Relaxed crystal structures

EuTiAs2 (R-3m), relaxed in r2SCAN:
{"group": "R-3m", "cell": {"a": 3.895, "c": 19.94}, "sites": [["Eu", "3a", 0, 0, 0], ["Ti", "3b", 0, 0, 0.5], ["As", "6c", 0, 0, 0.2366]]}
